Relaxed point defects in CdAlON (Pca21)

Each is one defect in a periodic cell, named by the atoms that it adds and removes. Nearby atoms may have rearranged, and its site needn't be the most stable one. Unless it was free, the lattice is the bulk crystal's, which may come from another functional.

N in place of one O atom (Al40Cd40N41O39, charge -1), relaxed in r2SCAN:
160
Lattice="0 13.6471 0 5.6965 6.8236 -10.4679 -11.3929 6.8236 -5.2339" pbc="T T T"
Al -6.207 16.345 -13.151
Cd -6.046 12.63 -13.073
Cd -0.381 12.623 -13.076
Cd -3.298 14.681 -13.069
Al -0.51 16.336 -13.137
Al -3.357 17.773 -13.135
Cd -6.085 19.444 -13.082
Cd -0.374 19.439 -13.067
Cd -3.235 21.493 -13.072
Al -6.206 23.159 -13.137
Al -0.508 23.159 -13.135
Al -3.357 24.597 -13.135
O -2.595 12.554 -12.774
N -5.478 14.674 -12.846
O 0.235 14.719 -12.768
O -2.615 19.398 -12.771
O -5.477 21.536 -12.769
O 0.228 21.54 -12.761
N 0.631 10.807 -12.392
N -2.207 16.488 -12.389
N 0.639 17.626 -12.389
N -5.067 17.657 -12.389
N -2.216 23.298 -12.39
N -5.066 24.437 -12.386
Cd -5.328 14.676 -10.611
Al -2.335 9.512 -10.522
Al 3.354 9.532 -10.525
Al -5.186 10.95 -10.517
Al 0.504 10.965 -10.526
Cd -8.126 12.621 -10.476
Cd -2.495 12.635 -10.474
Cd 3.24 12.62 -10.455
Cd 0.375 14.673 -10.458
Al -8.022 16.347 -10.526
Al -2.335 16.335 -10.524
Al 3.361 16.334 -10.524
Al -5.186 17.776 -10.521
Al 0.515 17.778 -10.521
Cd -8.159 19.445 -10.452
Cd -2.462 19.437 -10.46
Cd -5.312 21.491 -10.46
Al -8.034 23.156 -10.514
Cd 3.234 19.444 -10.435
Cd 0.394 21.502 -10.443
O 2.631 7.904 -10.154
O -0.236 12.579 -10.153
O 5.485 12.602 -10.165
O 2.622 14.715 -10.156
O -0.215 19.401 -10.15
O 5.461 19.371 -10.223
O -5.908 12.555 -10.1
O -3.053 14.726 -10.116
O -5.917 19.4 -10.137
O -3.065 21.537 -10.148
N -6.322 9.651 -9.773
N -0.627 9.667 -9.774
N 5.045 9.729 -9.791
N -3.472 10.802 -9.773
N 2.206 10.821 -9.774
N -6.319 16.486 -9.768
N -0.625 16.49 -9.769
N 5.067 16.479 -9.773
N -3.473 17.631 -9.77
N 2.22 17.621 -9.773
Al -6.202 9.512 -7.906
Al -0.502 9.513 -7.906
Al -9.048 10.967 -7.91
Al -3.354 10.955 -7.906
Al 2.328 10.971 -7.905
Al -6.198 16.331 -7.911
Al -0.516 16.333 -7.902
Al -9.047 17.778 -7.907
Al -3.351 17.781 -7.903
Al 2.331 17.769 -7.902
Cd -3.229 7.849 -7.84
Cd 2.536 7.848 -7.831
Cd -6.065 12.624 -7.836
Cd -0.396 12.623 -7.842
Cd -8.914 14.677 -7.848
Cd -3.248 14.677 -7.847
Cd 2.458 14.679 -7.842
Cd -6.082 19.436 -7.833
Cd -0.36 19.448 -7.836
Cd -8.942 21.502 -7.795
O 3.039 5.734 -7.532
O -5.472 7.889 -7.529
O 0.247 7.899 -7.544
O -8.317 12.584 -7.528
O -2.631 12.575 -7.52
O 3.06 12.593 -7.535
O -5.477 14.719 -7.501
O 0.216 14.714 -7.524
O -8.321 19.399 -7.529
O -2.613 19.402 -7.533
N -7.906 9.679 -7.163
N -2.213 9.659 -7.159
N 3.469 9.703 -7.155
N -5.058 10.798 -7.153
N 0.62 10.818 -7.153
N -7.907 16.488 -7.157
N 3.477 16.479 -7.152
N -5.059 17.628 -7.156
N 0.623 17.619 -7.152
N -2.219 16.486 -7.15
Al 0.517 4.132 -5.284
Al -8.026 9.521 -5.294
Al -2.332 9.509 -5.292
Al -10.879 10.974 -5.295
Al -5.176 10.955 -5.288
Al 0.512 10.963 -5.283
Al -8.027 16.338 -5.29
Al -2.332 16.334 -5.282
Al -10.881 17.764 -5.3
Al -5.182 17.778 -5.29
Cd -2.462 5.794 -5.225
Cd -5.32 7.85 -5.22
Cd 0.402 7.853 -5.238
Cd -8.154 12.617 -5.22
Cd -2.456 12.619 -5.21
Cd -10.997 14.686 -5.231
Cd -5.308 14.677 -5.21
Cd 0.385 14.672 -5.208
Cd -8.17 19.446 -5.205
Cd -11.017 7.851 -5.082
O -8.734 7.896 -4.962
O -5.911 5.751 -4.92
O -0.219 5.755 -4.924
O -3.069 7.891 -4.919
O 2.637 7.898 -4.92
O -5.906 12.576 -4.91
O -0.219 12.579 -4.89
O -8.754 14.716 -4.916
O -3.063 14.715 -4.904
O 2.624 14.716 -4.895
N 2.228 3.991 -4.544
N -6.318 9.67 -4.538
N -0.624 9.658 -4.548
N -9.171 10.808 -4.541
N -3.468 10.802 -4.539
N 2.221 10.808 -4.539
N -6.322 16.491 -4.534
N -0.624 16.487 -4.529
N -9.174 17.622 -4.54
N -3.473 17.629 -4.54
Al -0.503 2.688 -2.653
Al -3.359 4.136 -2.673
Al -0.504 9.509 -2.681
Al -3.351 10.956 -2.671
Cd -0.379 5.798 -2.612
Cd -3.225 7.854 -2.606
Cd -0.366 12.633 -2.553
Cd -3.22 14.672 -2.59
O -2.625 5.756 -2.303
O 0.229 7.89 -2.312
O -2.624 12.575 -2.295
O 0.221 14.726 -2.249
N -2.221 2.849 -1.927
N 0.637 3.994 -1.93
N -2.21 9.664 -1.925
N 0.64 10.787 -1.933
